Relaxed structures: ScBiTe3

One point defect at a time was put into a sheet of ScBiTe3: Sc vacancy; Sc-on-Bi antisite. The perfect cell has 35 atoms. Its lattice was held, and the atoms relaxed.

A sheet of ScBiTe3, relaxed in HSE06:
35
Lattice="-2.1351 11.0945 0 -8.5405 -7.3963 0 0 0 20.3588" pbc="T T F"
Te -8.541 -4.931 6.62
Te -6.405 -1.233 6.62
Te -2.135 -1.233 6.62
Te -8.541 2.465 6.62
Te -4.27 2.465 6.62
Te -6.405 6.164 6.62
Te -2.135 6.164 6.62
Bi -6.405 -3.698 8.347
Bi -8.541 0 8.347
Bi -4.27 0 8.347
Bi 0 0 8.347
Bi -6.405 3.698 8.347
Bi -2.135 3.698 8.347
Bi -4.27 7.396 8.347
Te -8.541 -2.465 10.487
Te -4.27 -2.465 10.487
Te -6.405 1.233 10.487
Te -2.135 1.233 10.487
Te -8.541 4.931 10.487
Te -4.27 4.931 10.487
Te -2.135 8.629 10.487
Sc -8.541 -4.931 12.328
Sc -6.405 -1.233 12.328
Sc -2.135 -1.233 12.328
Sc -8.541 2.465 12.328
Sc -4.27 2.465 12.328
Sc -6.405 6.164 12.328
Sc -2.135 6.164 12.328
Te -6.405 -3.698 13.765
Te -8.541 0 13.765
Te -4.27 0 13.765
Te 0 0 13.765
Te -6.405 3.698 13.765
Te -2.135 3.698 13.765
Te -4.27 7.396 13.765

A sheet of ScBiTe3, relaxed in PBEsol:
35
Lattice="-2.1102 10.9648 0 -8.4407 -7.3098 0 0 0 20.3588" pbc="T T F"
Te -8.441 -4.873 6.612
Te -6.331 -1.218 6.612
Te -2.11 -1.218 6.612
Te -8.441 2.437 6.612
Te -4.22 2.437 6.612
Te -6.331 6.092 6.612
Te -2.11 6.092 6.612
Bi -6.331 -3.655 8.365
Bi -8.441 0 8.365
Bi -4.22 0 8.365
Bi 0 0 8.365
Bi -6.331 3.655 8.365
Bi -2.11 3.655 8.365
Bi -4.22 7.31 8.365
Te -8.441 -2.437 10.5
Te -4.22 -2.437 10.5
Te -6.331 1.218 10.5
Te -2.11 1.218 10.5
Te -8.441 4.873 10.5
Te -4.22 4.873 10.5
Te -2.11 8.528 10.5
Sc -8.441 -4.873 12.312
Sc -6.331 -1.218 12.312
Sc -2.11 -1.218 12.312
Sc -8.441 2.437 12.312
Sc -4.22 2.437 12.312
Sc -6.331 6.092 12.312
Sc -2.11 6.092 12.312
Te -6.331 -3.655 13.757
Te -8.441 0 13.757
Te -4.22 0 13.757
Te 0 0 13.757
Te -6.331 3.655 13.757
Te -2.11 3.655 13.757
Te -4.22 7.31 13.757

A sheet of ScBiTe3, relaxed in r2SCAN:
35
Lattice="-2.1435 11.1378 0 -8.5739 -7.4252 0 0 0 20.3588" pbc="T T F"
Te -8.574 -4.95 6.6
Te -6.43 -1.238 6.6
Te -2.143 -1.238 6.6
Te -8.574 2.475 6.6
Te -4.287 2.475 6.6
Te -6.43 6.188 6.6
Te -2.143 6.188 6.6
Bi -6.43 -3.713 8.339
Bi -8.574 0 8.339
Bi -4.287 0 8.339
Bi 0 0 8.339
Bi -6.43 3.713 8.339
Bi -2.143 3.713 8.339
Bi -4.287 7.425 8.339
Te -8.574 -2.475 10.494
Te -4.287 -2.475 10.494
Te -6.43 1.238 10.494
Te -2.143 1.238 10.494
Te -8.574 4.95 10.494
Te -4.287 4.95 10.494
Te -2.143 8.663 10.494
Sc -8.574 -4.95 12.339
Sc -6.43 -1.238 12.339
Sc -2.143 -1.238 12.339
Sc -8.574 2.475 12.339
Sc -4.287 2.475 12.339
Sc -6.43 6.188 12.339
Sc -2.143 6.188 12.339
Te -6.43 -3.713 13.774
Te -8.574 0 13.774
Te -4.287 0 13.774
Te 0 0 13.774
Te -6.43 3.713 13.774
Te -2.143 3.713 13.774
Te -4.287 7.425 13.774

A sheet of ScBiTe3, relaxed in r2SCAN+D3(BJ)-ATM:
35
Lattice="-2.1309 11.0727 0 -8.5237 -7.3818 0 0 0 20.3588" pbc="T T F"
Te -8.524 -4.921 6.6
Te -6.393 -1.23 6.6
Te -2.131 -1.23 6.6
Te -8.524 2.461 6.6
Te -4.262 2.461 6.6
Te -6.393 6.151 6.6
Te -2.131 6.151 6.6
Bi -6.393 -3.691 8.345
Bi -8.524 0 8.345
Bi -4.262 0 8.345
Bi 0 0 8.345
Bi -6.393 3.691 8.345
Bi -2.131 3.691 8.345
Bi -4.262 7.382 8.345
Te -8.524 -2.461 10.494
Te -4.262 -2.461 10.494
Te -6.393 1.23 10.494
Te -2.131 1.23 10.494
Te -8.524 4.921 10.494
Te -4.262 4.921 10.494
Te -2.131 8.612 10.494
Sc -8.524 -4.921 12.332
Sc -6.393 -1.23 12.332
Sc -2.131 -1.23 12.332
Sc -8.524 2.461 12.332
Sc -4.262 2.461 12.332
Sc -6.393 6.151 12.332
Sc -2.131 6.151 12.332
Te -6.393 -3.691 13.776
Te -8.524 0 13.776
Te -4.262 0 13.776
Te 0 0 13.776
Te -6.393 3.691 13.776
Te -2.131 3.691 13.776
Te -4.262 7.382 13.776

A neutral Sc vacancy in a sheet of ScBiTe3, 35-atom cell, spin-polarized, relaxed in HSE06:
34
Lattice="-2.1351 11.0945 0 -8.5405 -7.3963 0 0 0 20.3588" pbc="T T F"
Te -8.541 -4.931 6.612
Te -2.113 -1.215 6.633
Te -2.131 6.135 6.633
Te -6.432 6.174 6.633
Te -6.407 -1.234 6.655
Te -8.541 2.467 6.655
Te -4.268 2.465 6.655
Bi -6.43 -3.675 8.343
Bi -10.643 3.708 8.343
Bi -2.143 3.665 8.343
Bi -4.27 7.396 8.325
Bi -8.545 -0.104 8.42
Bi -4.178 0.048 8.42
Bi -6.494 3.754 8.42
Te -4.285 -2.488 10.477
Te -6.405 1.233 10.469
Te -4.243 4.93 10.477
Te -2.148 8.653 10.477
Te -8.546 -2.43 10.552
Te -2.163 1.211 10.552
Te -8.507 4.918 10.552
Sc -2.211 -1.28 12.266
Sc -6.443 -1.164 12.281
Sc -4.311 2.398 12.281
Sc -8.462 2.464 12.281
Sc -6.327 6.122 12.266
Sc -2.138 6.253 12.266
Te -6.372 -3.685 13.657
Te -2.163 3.72 13.657
Te -2.14 11.059 13.657
Te -4.3 -0.054 13.795
Te -8.573 0.053 13.795
Te -6.343 3.7 13.795
Te -4.27 7.396 13.816

A neutral Sc vacancy in a sheet of ScBiTe3, 35-atom cell, spin-polarized, relaxed in PBEsol (doubtful):
34
Lattice="-2.1102 10.9648 0 -8.4407 -7.3098 0 0 0 20.3588" pbc="T T F"
Te -8.441 -4.873 6.603
Te -6.318 -1.209 6.64
Te -2.101 -1.201 6.613
Te -8.439 2.422 6.64
Te -4.234 2.442 6.64
Te -6.35 6.091 6.613
Te -2.1 6.075 6.613
Bi -4.22 7.31 8.328
Bi -6.345 -3.635 8.359
Bi -8.431 -0.109 8.435
Bi -4.131 0.063 8.435
Bi -2.12 3.633 8.359
Bi -10.527 3.657 8.359
Bi -6.429 3.701 8.435
Te -4.225 -2.447 10.509
Te -6.331 1.218 10.502
Te -4.209 4.874 10.509
Te -2.117 8.537 10.509
Te -8.448 -2.438 10.564
Te -2.105 1.213 10.564
Te -8.438 4.88 10.564
Sc -6.36 -1.187 12.277
Sc -2.127 -1.239 12.272
Sc -8.399 2.446 12.277
Sc -4.233 2.396 12.277
Sc -6.304 6.088 12.272
Sc -2.12 6.116 12.272
Te -8.431 -7.256 13.609
Te -6.382 -3.674 13.609
Te -2.068 3.62 13.609
Te -4.236 -0.056 13.788
Te -8.482 0.042 13.788
Te -6.274 3.67 13.788
Te -4.22 7.31 13.821

A neutral Sc vacancy in a sheet of ScBiTe3, 35-atom cell, spin-polarized, relaxed in r2SCAN:
34
Lattice="-2.1435 11.1378 0 -8.5739 -7.4252 0 0 0 20.3588" pbc="T T F"
Te -8.574 -4.95 6.597
Te -6.426 -1.239 6.635
Te -2.123 -1.219 6.61
Te -8.577 2.472 6.635
Te -4.288 2.48 6.635
Te -6.457 6.196 6.61
Te -2.137 6.161 6.61
Bi -6.453 -3.693 8.342
Bi -10.689 3.722 8.342
Bi -2.149 3.684 8.342
Bi -4.287 7.425 8.314
Bi -8.577 -0.098 8.408
Bi -4.201 0.046 8.408
Bi -6.514 3.764 8.408
Te -4.296 -2.493 10.484
Te -6.43 1.238 10.479
Te -4.267 4.951 10.484
Te -2.155 8.68 10.484
Te -8.579 -2.441 10.559
Te -2.171 1.217 10.559
Te -8.542 4.937 10.559
Sc -2.207 -1.28 12.281
Sc -6.467 -1.173 12.294
Sc -4.324 2.411 12.294
Sc -8.5 2.474 12.294
Sc -6.362 6.154 12.281
Sc -2.149 6.264 12.281
Te -6.401 -3.695 13.662
Te -2.173 3.729 13.662
Te -2.143 11.104 13.662
Te -4.314 -0.056 13.804
Te -8.609 0.051 13.804
Te -6.369 3.717 13.804
Te -4.287 7.425 13.828

A neutral Sc vacancy in a sheet of ScBiTe3, 35-atom cell, spin-polarized, relaxed in r2SCAN+D3(BJ)-ATM:
34
Lattice="-2.1309 11.0727 0 -8.5237 -7.3818 0 0 0 20.3588" pbc="T T F"
Te -8.524 -4.921 6.597
Te -6.383 -1.227 6.637
Te -2.114 -1.212 6.611
Te -8.526 2.451 6.637
Te -4.269 2.467 6.637
Te -2.123 6.127 6.611
Te -6.417 6.157 6.611
Bi -6.414 -3.673 8.35
Bi -10.628 3.7 8.35
Bi -2.136 3.663 8.35
Bi -4.262 7.382 8.319
Bi -8.524 -0.098 8.417
Bi -4.177 0.048 8.417
Bi -6.477 3.74 8.417
Te -4.272 -2.478 10.485
Te -6.393 1.23 10.48
Te -4.242 4.921 10.485
Te -2.141 8.629 10.485
Te -8.53 -2.443 10.56
Te -2.144 1.216 10.56
Te -8.505 4.917 10.56
Sc -2.191 -1.269 12.278
Sc -6.429 -1.173 12.289
Sc -4.294 2.4 12.289
Sc -8.456 2.463 12.289
Sc -6.329 6.119 12.278
Sc -2.135 6.223 12.278
Te -6.395 -3.693 13.647
Te -0.001 0.003 13.647
Te -2.128 3.69 13.647
Te -4.289 -0.055 13.804
Te -8.557 0.051 13.804
Te -6.332 3.694 13.804
Te -4.262 7.382 13.828

A neutral Sc-on-Bi antisite in a sheet of ScBiTe3, 35-atom cell, relaxed in HSE06:
35
Lattice="-2.1351 11.0945 0 -8.5405 -7.3963 0 0 0 20.3588" pbc="T T F"
Te -6.405 -1.233 6.583
Te -4.279 2.457 6.586
Te -6.408 6.175 6.586
Te -2.124 6.16 6.586
Te -8.547 -5.153 6.795
Te -1.939 -1.128 6.795
Te -8.729 2.582 6.795
Bi -6.435 -3.705 8.299
Bi -8.532 0.029 8.299
Bi -4.249 -0.022 8.299
Bi -6.411 3.684 8.299
Bi -2.12 3.701 8.299
Bi -4.28 7.408 8.299
Sc 0 0 8.737
Te -2.092 1.205 10.431
Te -8.586 4.907 10.431
Te -2.133 8.68 10.431
Te -8.552 -2.471 10.475
Te -4.26 -2.472 10.475
Te -6.404 1.245 10.475
Te -4.27 4.931 10.492
Sc -8.536 -4.918 12.312
Sc -6.405 -1.233 12.292
Sc -2.149 -1.235 12.312
Sc -8.532 2.455 12.312
Sc -4.282 2.481 12.308
Sc -2.143 6.146 12.308
Sc -6.386 6.166 12.308
Te -6.395 -3.699 13.738
Te -8.547 -0.008 13.738
Te -4.274 0.01 13.738
Te 0 0 13.733
Te -6.41 3.703 13.752
Te -2.137 3.691 13.752
Te -4.264 7.398 13.752

A neutral Sc-on-Bi antisite in a sheet of ScBiTe3, 35-atom cell, relaxed in PBEsol:
35
Lattice="-2.1102 10.9648 0 -8.4407 -7.3098 0 0 0 20.3588" pbc="T T F"
Te -6.331 -1.218 6.571
Te -4.228 2.429 6.572
Te -6.333 6.102 6.572
Te -2.099 6.089 6.572
Te -8.449 -5.148 6.819
Te -1.868 -1.088 6.819
Te -8.675 2.581 6.819
Bi -6.36 -3.662 8.312
Bi -8.432 0.029 8.312
Bi -4.199 -0.023 8.312
Bi -6.334 3.641 8.311
Bi -2.096 3.659 8.311
Bi -4.231 7.32 8.311
Sc 0 0 8.807
Te -8.451 -2.438 10.479
Te -4.214 -2.445 10.479
Te -6.327 1.228 10.479
Te -2.091 1.206 10.454
Te -8.46 4.863 10.454
Te -4.22 4.873 10.492
Te -2.109 8.551 10.454
Sc -8.437 -4.862 12.289
Sc -6.331 -1.218 12.271
Sc -2.122 -1.221 12.289
Sc -8.433 2.428 12.289
Sc -4.224 2.447 12.287
Sc -6.32 6.09 12.287
Sc -2.117 6.083 12.287
Te -6.325 -3.655 13.726
Te -8.443 -0.005 13.726
Te -4.223 0.004 13.726
Te 0 0 13.721
Te -6.333 3.655 13.737
Te -2.109 3.652 13.737
Te -4.219 7.312 13.737

A neutral Sc-on-Bi antisite in a sheet of ScBiTe3, 35-atom cell, relaxed in r2SCAN:
35
Lattice="-2.1435 11.1378 0 -8.5739 -7.4252 0 0 0 20.3588" pbc="T T F"
Te -6.43 -1.238 6.562
Te -4.295 2.468 6.566
Te -6.432 6.199 6.566
Te -2.133 6.184 6.566
Te -8.581 -5.174 6.783
Te -1.946 -1.132 6.783
Te -8.764 2.593 6.783
Bi -6.458 -3.719 8.291
Bi -8.565 0.027 8.291
Bi -4.267 -0.021 8.291
Bi -6.434 3.698 8.292
Bi -2.129 3.716 8.292
Bi -4.297 7.436 8.292
Sc 0 0 8.732
Te -2.099 1.209 10.437
Te -8.621 4.926 10.437
Te -2.141 8.715 10.437
Te -8.584 -2.48 10.483
Te -4.278 -2.481 10.483
Te -6.43 1.248 10.483
Te -4.287 4.95 10.501
Sc -8.569 -4.938 12.321
Sc -6.43 -1.238 12.304
Sc -2.156 -1.24 12.321
Sc -8.566 2.465 12.321
Sc -4.298 2.489 12.317
Sc -6.413 6.19 12.317
Sc -2.15 6.171 12.317
Te -6.422 -3.715 13.747
Te -8.58 -0.006 13.747
Te -4.289 0.008 13.747
Te 0 0 13.743
Te -6.434 3.717 13.759
Te -2.145 3.707 13.759
Te -4.281 7.427 13.759

A neutral Sc-on-Bi antisite in a sheet of ScBiTe3, 35-atom cell, relaxed in r2SCAN+D3(BJ)-ATM:
35
Lattice="-2.1309 11.0727 0 -8.5237 -7.3818 0 0 0 20.3588" pbc="T T F"
Te -6.393 -1.23 6.562
Te -4.271 2.452 6.564
Te -2.119 6.148 6.564
Te -6.396 6.163 6.564
Te -8.53 -5.147 6.784
Te -1.932 -1.123 6.784
Te -8.716 2.579 6.784
Bi -6.42 -3.696 8.298
Bi -8.514 0.026 8.298
Bi -4.244 -0.021 8.298
Bi -6.395 3.678 8.298
Bi -2.118 3.696 8.298
Bi -4.272 7.39 8.298
Sc 0 0 8.738
Te -2.091 1.205 10.439
Te -8.566 4.899 10.439
Te -2.129 8.659 10.439
Te -8.534 -2.465 10.481
Te -4.253 -2.467 10.481
Te -6.392 1.242 10.481
Te -4.262 4.921 10.497
Sc -8.519 -4.91 12.314
Sc -6.393 -1.23 12.296
Sc -2.143 -1.232 12.314
Sc -8.516 2.451 12.314
Sc -4.269 2.473 12.309
Sc -2.138 6.139 12.309
Sc -6.378 6.152 12.309
Te -6.385 -3.692 13.748
Te -8.529 -0.006 13.748
Te -4.265 0.007 13.748
Te 0 0 13.746
Te -6.396 3.693 13.759
Te -2.132 3.687 13.759
Te -4.258 7.383 13.759
